Relaxed structures: Na3Mg2BiO6

In Na3Mg2BiO6, every Na atom was replaced by Li, K or Ag. Each began in the structure of Na3Mg2BiO6, and the atoms and the lattice relaxed within its symmetry.

Na3Mg2BiO6 (C2/m), relaxed in optB86b-vdW (VASP):
{"group": "C2/m", "cell": {"a": 5.462, "b": 9.465, "c": 5.737, "beta": 108.41}, "sites": [["Bi", "2d", 0, 0.5, 0.5], ["Mg", "4h", 0, 0.1665, 0.5], ["Na", "2a", 0, 0, 0], ["Na", "4g", 0, 0.3284, 0], ["O", "4i", 0.2366, 0, 0.7104], ["O", "8j", 0.2366, 0.3332, 0.7098]]}

Na3Mg2BiO6 (C2/m), relaxed in r2SCAN-L (VASP):
{"group": "C2/m", "cell": {"a": 5.426, "b": 9.412, "c": 5.682, "beta": 108.49}, "sites": [["Bi", "2d", 0, 0.5, 0.5], ["Mg", "4h", 0, 0.1664, 0.5], ["Na", "2a", 0, 0, 0], ["Na", "4g", 0, 0.3266, 0], ["O", "4i", 0.2374, 0, 0.7105], ["O", "8j", 0.2364, 0.3335, 0.7098]]}

Na3Mg2BiO6 (C2/m), relaxed in HISS+SOC (our DFT code):
{"group": "C2/m", "cell": {"a": 5.39, "b": 9.338, "c": 5.686, "beta": 108.35}, "sites": [["Bi", "2d", 0, 0.5, 0.5], ["Mg", "4h", 0, 0.1664, 0.5], ["Na", "2a", 0, 0, 0], ["Na", "4g", 0, 0.3274, 0], ["O", "4i", 0.2427, 0, 0.7056], ["O", "8j", 0.2316, 0.3369, 0.7057]]}

Na3Mg2BiO6 (C2/m), relaxed in LDA (CP2K):
{"group": "C2/m", "cell": {"a": 5.396, "b": 9.347, "c": 5.623, "beta": 108.56}, "sites": [["Bi", "2d", 0, 0.5, 0.5], ["Mg", "4h", 0, 0.1664, 0.5], ["Na", "2a", 0, 0, 0], ["Na", "4g", 0, 0.3277, 0], ["O", "4i", 0.2387, 0, 0.7124], ["O", "8j", 0.2366, 0.3338, 0.7118]]}

Li3Mg2BiO6 (C2/m), relaxed in PBEsol (our DFT code):
{"group": "C2/m", "cell": {"a": 5.294, "b": 9.18, "c": 5.226, "beta": 109.53}, "sites": [["Bi", "2d", 0, 0.5, 0.5], ["Li", "2a", 0, 0, 0], ["Li", "4g", 0, 0.3257, 0], ["Mg", "4h", 0, 0.1664, 0.5], ["O", "4i", 0.2448, 0, 0.7335], ["O", "8j", 0.244, 0.3335, 0.7358]]}

Li3Mg2BiO6 (C2/m), relaxed in r2SCAN-L (VASP):
{"group": "C2/m", "cell": {"a": 5.283, "b": 9.176, "c": 5.205, "beta": 109.27}, "sites": [["Bi", "2d", 0, 0.5, 0.5], ["Li", "2a", 0, 0, 0], ["Li", "4g", 0, 0.3187, 0], ["Mg", "4h", 0, 0.1663, 0.5], ["O", "4i", 0.2411, 0, 0.7328], ["O", "8j", 0.2443, 0.3322, 0.7364]]}

Li3Mg2BiO6 (C2/m), relaxed in HSE06 (our DFT code):
{"group": "C2/m", "cell": {"a": 5.276, "b": 9.152, "c": 5.215, "beta": 109.44}, "sites": [["Bi", "2d", 0, 0.5, 0.5], ["Li", "2a", 0, 0, 0], ["Li", "4g", 0, 0.3248, 0], ["Mg", "4h", 0, 0.1664, 0.5], ["O", "4i", 0.246, 0, 0.7303], ["O", "8j", 0.2416, 0.3347, 0.7334]]}

Li3Mg2BiO6 (C2/m), relaxed in HISS+SOC (our DFT code):
{"group": "C2/m", "cell": {"a": 5.252, "b": 9.108, "c": 5.186, "beta": 109.52}, "sites": [["Bi", "2d", 0, 0.5, 0.5], ["Li", "2a", 0, 0, 0], ["Li", "4g", 0, 0.3242, 0], ["Mg", "4h", 0, 0.1664, 0.5], ["O", "4i", 0.2474, 0, 0.7291], ["O", "8j", 0.2408, 0.3355, 0.7323]]}

K3Mg2BiO6 (C2/m), relaxed in PBEsol (our DFT code):
{"group": "C2/m", "cell": {"a": 5.574, "b": 9.664, "c": 6.33, "beta": 106.99}, "sites": [["Bi", "2d", 0, 0.5, 0.5], ["K", "2a", 0, 0, 0], ["K", "4g", 0, 0.3274, 0], ["Mg", "4h", 0, 0.1665, 0.5], ["O", "4i", 0.2332, 0, 0.6849], ["O", "8j", 0.2256, 0.3358, 0.6826]]}

K3Mg2BiO6 (C2/m), relaxed in r2SCAN-L (VASP):
{"group": "C2/m", "cell": {"a": 5.57, "b": 9.662, "c": 6.362, "beta": 106.89}, "sites": [["Bi", "2d", 0, 0.5, 0.5], ["K", "2a", 0, 0, 0], ["K", "4g", 0, 0.3276, 0], ["Mg", "4h", 0, 0.1666, 0.5], ["O", "4i", 0.2303, 0, 0.6835], ["O", "8j", 0.2263, 0.3346, 0.6813]]}

K3Mg2BiO6 (C2/m), relaxed in HISS+SOC (our DFT code):
{"group": "C2/m", "cell": {"a": 5.524, "b": 9.58, "c": 6.332, "beta": 106.83}, "sites": [["Bi", "2d", 0, 0.5, 0.5], ["K", "2a", 0, 0, 0], ["K", "4g", 0, 0.3271, 0], ["Mg", "4h", 0, 0.1665, 0.5], ["O", "4i", 0.2371, 0, 0.6813], ["O", "8j", 0.2219, 0.3383, 0.6791]]}

Ag3Mg2BiO6 (C2/m), relaxed in PBEsol (our DFT code):
{"group": "C2/m", "cell": {"a": 5.477, "b": 9.482, "c": 6.486, "beta": 106.32}, "sites": [["Ag", "2a", 0, 0, 0], ["Ag", "4g", 0, 0.3334, 0], ["Bi", "2d", 0, 0.5, 0.5], ["Mg", "4h", 0, 0.1667, 0.5], ["O", "4i", 0.1075, 0, 0.3306], ["O", "8j", 0.1116, 0.3318, 0.3305]]}

Ag3Mg2BiO6 (C2/m), relaxed in optB86b-vdW (VASP):
{"group": "C2/m", "cell": {"a": 5.499, "b": 9.521, "c": 6.543, "beta": 106.21}, "sites": [["Ag", "2a", 0, 0, 0], ["Ag", "4g", 0, 0.3326, 0], ["Bi", "2d", 0, 0.5, 0.5], ["Mg", "4h", 0, 0.1667, 0.5], ["O", "4i", 0.1042, 0, 0.3305], ["O", "8j", 0.1134, 0.3302, 0.3304]]}

Ag3Mg2BiO6 (C2/m), relaxed in r2SCAN-L (VASP):
{"group": "C2/m", "cell": {"a": 5.484, "b": 9.498, "c": 6.552, "beta": 106.19}, "sites": [["Ag", "2a", 0, 0, 0], ["Ag", "4g", 0, 0.3329, 0], ["Bi", "2d", 0, 0.5, 0.5], ["Mg", "4h", 0, 0.1668, 0.5], ["O", "4i", 0.1066, 0, 0.3327], ["O", "8j", 0.113, 0.3311, 0.3326]]}

Ag3Mg2BiO6 (C2/m), relaxed in HSE06 (our DFT code):
{"group": "C2/m", "cell": {"a": 5.491, "b": 9.507, "c": 6.518, "beta": 106.32}, "sites": [["Ag", "2a", 0, 0, 0], ["Ag", "4g", 0, 0.3344, 0], ["Bi", "2d", 0, 0.5, 0.5], ["Mg", "4h", 0, 0.1667, 0.5], ["O", "4i", 0.1137, 0, 0.3328], ["O", "8j", 0.1094, 0.3345, 0.3328]]}

Ag3Mg2BiO6 (C2/m), relaxed in HISS+SOC (our DFT code):
{"group": "C2/m", "cell": {"a": 5.459, "b": 9.45, "c": 6.492, "beta": 106.29}, "sites": [["Ag", "2a", 0, 0, 0], ["Ag", "4g", 0, 0.334, 0], ["Bi", "2d", 0, 0.5, 0.5], ["Mg", "4h", 0, 0.1667, 0.5], ["O", "4i", 0.1163, 0, 0.3327], ["O", "8j", 0.1081, 0.3358, 0.3327]]}

Ag3Mg2BiO6 (C2/m), relaxed in LDA (CP2K):
{"group": "C2/m", "cell": {"a": 5.444, "b": 9.424, "c": 6.453, "beta": 106.25}, "sites": [["Ag", "2a", 0, 0, 0], ["Ag", "4g", 0, 0.3319, 0], ["Bi", "2d", 0, 0.5, 0.5], ["Mg", "4h", 0, 0.1667, 0.5], ["O", "4i", 0.1057, 0, 0.3304], ["O", "8j", 0.1127, 0.3309, 0.3302]]}

Ag3Mg2BiO6 (C2/m), held on the lattice of Na3Mg2BiO6, relaxed in r2SCAN (our DFT code):
{"group": "C2/m", "cell": {"a": 5.426, "b": 9.402, "c": 5.7, "beta": 108.42}, "sites": [["Ag", "2a", 0, 0, 0], ["Ag", "4g", 0, 0.325, 0], ["Bi", "2d", 0, 0.5, 0.5], ["Mg", "4h", 0, 0.1659, 0.5], ["O", "4i", 0.2306, 0, 0.6991], ["O", "8j", 0.2334, 0.3318, 0.6945]]}

Ag3Mg2BiO6 (C2/m), held on the lattice of Na3Mg2BiO6, relaxed in PBEsol (our DFT code):
{"group": "C2/m", "cell": {"a": 5.438, "b": 9.422, "c": 5.725, "beta": 108.39}, "sites": [["Ag", "2a", 0, 0, 0], ["Ag", "4g", 0, 0.325, 0], ["Bi", "2d", 0, 0.5, 0.5], ["Mg", "4h", 0, 0.1658, 0.5], ["O", "4i", 0.2301, 0, 0.7022], ["O", "8j", 0.2351, 0.331, 0.6972]]}

Ag3Mg2BiO6 (C2/m), held on the lattice of Na3Mg2BiO6, relaxed in r2SCAN-L (VASP):
{"group": "C2/m", "cell": {"a": 5.426, "b": 9.412, "c": 5.682, "beta": 108.49}, "sites": [["Ag", "2a", 0, 0, 0], ["Ag", "4g", 0, 0.3269, 0], ["Bi", "2d", 0, 0.5, 0.5], ["Mg", "4h", 0, 0.166, 0.5], ["O", "4i", 0.2263, 0, 0.6992], ["O", "8j", 0.2354, 0.3299, 0.695]]}

Ag3Mg2BiO6 (C2/m), held on the lattice of Na3Mg2BiO6, relaxed in HSE06 (our DFT code):
{"group": "C2/m", "cell": {"a": 5.419, "b": 9.389, "c": 5.717, "beta": 108.35}, "sites": [["Ag", "2a", 0, 0, 0], ["Ag", "4g", 0, 0.3251, 0], ["Bi", "2d", 0, 0.5, 0.5], ["Mg", "4h", 0, 0.166, 0.5], ["O", "4i", 0.234, 0, 0.6955], ["O", "8j", 0.2304, 0.3339, 0.6923]]}

Ag3Mg2BiO6 (C2/m), held on the lattice of Na3Mg2BiO6, relaxed in HISS+SOC (our DFT code):
{"group": "C2/m", "cell": {"a": 5.39, "b": 9.338, "c": 5.686, "beta": 108.35}, "sites": [["Ag", "2a", 0, 0, 0], ["Ag", "4g", 0, 0.324, 0], ["Bi", "2d", 0, 0.5, 0.5], ["Mg", "4h", 0, 0.1659, 0.5], ["O", "4i", 0.2365, 0, 0.6954], ["O", "8j", 0.2291, 0.3351, 0.6918]]}
